Relaxed structures from a DFT study of the aqueous cleavage of the Hf-O bond of Hf(OH)3-OAl(OH)2(H2O) (a cluster model of doped or mixed HfO2) by F⁻; 3 further explicit waters

They can include metastable forms and fragments. Learned potentials proposed many of the starting structures.

The reactants' complex (1 Al, 1 F, 13 H, 1 Hf and 10 O atoms, charge -1, singlet), relaxed in B3LYP-D4 in a continuum of water:
26
pbc="F F F"
O 2.572 2.186 -2.366
Al 1.719 1.335 -1.106
O 2.661 -0.046 -0.535
O 1.187 2.254 0.303
O 0.136 0.687 -1.699
Hf -1.377 -0.607 -0.699
O -2.452 -1.448 0.779
O -1.138 1.057 0.815
O -2.863 0.312 -1.706
F -1.727 -0.007 3.025
O -1.223 -2.165 -1.986
O 0.51 -1.422 0.282
O 0.429 -1.377 2.949
H 2.162 2.971 -2.754
H 3.207 -0.521 -1.176
H -1.324 0.739 1.758
H 1.828 2.443 1.001
H -2.362 -1.076 1.682
H -0.275 1.556 0.789
H -2.774 0.822 -2.522
H -0.03 0.77 -2.65
H -0.589 -2.885 -1.868
H 0.507 -1.44 1.283
H 1.383 -1.023 0.007
H 0.264 -2.25 3.335
H -0.43 -0.865 3.06

The products' complex (1 Al, 1 F, 13 H, 1 Hf and 10 O atoms, charge -1, singlet), relaxed in B3LYP-D4 in a continuum of water:
26
pbc="F F F"
O -1.266 -1.151 1.457
Al 0.424 -1.398 1.954
O 0.922 0.103 2.754
O 1.389 -1.564 0.474
O 0.656 -2.846 2.92
Hf -0.485 0.533 -2.303
O 1.303 0.713 -0.889
O 0.657 0.554 -3.976
O -0.276 -1.445 -1.873
F -0.443 2.547 -2.019
O -1.668 0.68 -0.332
O -2.272 0.436 -3.265
O 1.063 2.314 1.259
H -1.761 -1.936 1.186
H 0.547 0.28 3.628
H -1.637 1.533 0.127
H 2.251 -1.998 0.532
H 1.451 -0.139 -0.384
H 0.882 1.349 -4.479
H 0.256 -1.736 -1.108
H -1.517 -0.036 0.377
H 0.973 1.526 1.867
H -3.128 0.389 -2.816
H 0.203 2.758 1.288
H 0.256 -2.873 3.799
H 1.22 1.407 -0.179

An intermediate (1 Al, 1 F, 13 H, 1 Hf and 10 O atoms, charge -1, singlet), relaxed in B3LYP-D4 in a continuum of water:
26
pbc="F F F"
O 2.391 0.432 -1.41
Al 1.748 -1.137 -0.927
O 1.989 -1.35 0.811
O 2.432 -2.362 -1.974
O -0.053 -1.174 -1.022
Hf -1.818 -0.753 0.302
O -0.167 -0.225 1.776
O -1.722 1.172 -0.461
O -3.222 -0.239 1.675
F -1.607 -2.594 1.135
O 0.659 2.437 -0.704
O -3.001 -1.528 -1.163
O 0.532 2.375 1.992
H 2.661 0.54 -2.332
H 2.846 -1.115 1.189
H -0.221 1.975 -0.699
H 2.128 -3.272 -1.862
H 0.71 -0.655 1.534
H -2.355 1.846 -0.174
H -3.639 0.63 1.732
H 1.304 1.738 -0.981
H 0.045 0.739 1.905
H -3.346 -0.979 -1.88
H 0.692 2.49 1.016
H -0.388 -1.448 -1.89
H 1.402 2.46 2.409

An intermediate (1 Al, 1 F, 13 H, 1 Hf and 10 O atoms, charge -1, singlet), relaxed in B3LYP-D4 in a continuum of water:
26
pbc="F F F"
O -1.289 -1.752 0.301
Al 0.503 -1.748 0.399
O 1.064 -2.743 1.744
O 1.24 -2.407 -1.075
O 0.911 -0.062 0.504
Hf 0.204 1.769 0.305
O -1.689 0.688 -0.545
O -0.75 1.834 2.125
O 1.851 2.866 0.771
F -0.811 3.385 -0.443
O 0.833 1.66 -1.888
O 1.354 -0.643 -3.038
O -2.068 -0.522 2.71
H -1.757 -2.545 0.004
H 0.671 -2.567 2.609
H 1.065 -3.327 -1.314
H -1.686 -0.281 -0.271
H -2.548 1.051 -0.283
H -1.238 2.624 2.397
H 2.653 2.465 1.131
H 0.337 2.19 -2.53
H 1.041 0.778 -2.332
H 1.336 -1.352 -2.326
H 2.252 -0.661 -3.4
H -1.614 0.34 2.546
H -1.866 -1.04 1.9

A reactant or product on its own (1 Al, 7 H, 1 Hf and 7 O atoms, singlet), relaxed in B3LYP-D4 in a continuum of water:
16
pbc="F F F"
O 2.698 0.356 -1.581
Al 1.727 -0.053 -0.193
O 2.852 -0.376 1.098
O 0.81 -1.656 -0.574
O 0.384 1.002 0.155
Hf -1.538 0.841 0.334
O -2.172 1.316 2.171
O -1.667 -1.161 -0.019
O -2.551 1.941 -0.985
H 2.243 0.613 -2.394
H 2.494 -0.584 1.971
H 1.171 -2.514 -0.299
H -0.192 -1.636 -0.383
H -1.669 1.182 2.987
H -2.398 -1.59 -0.488
H -2.192 2.319 -1.8
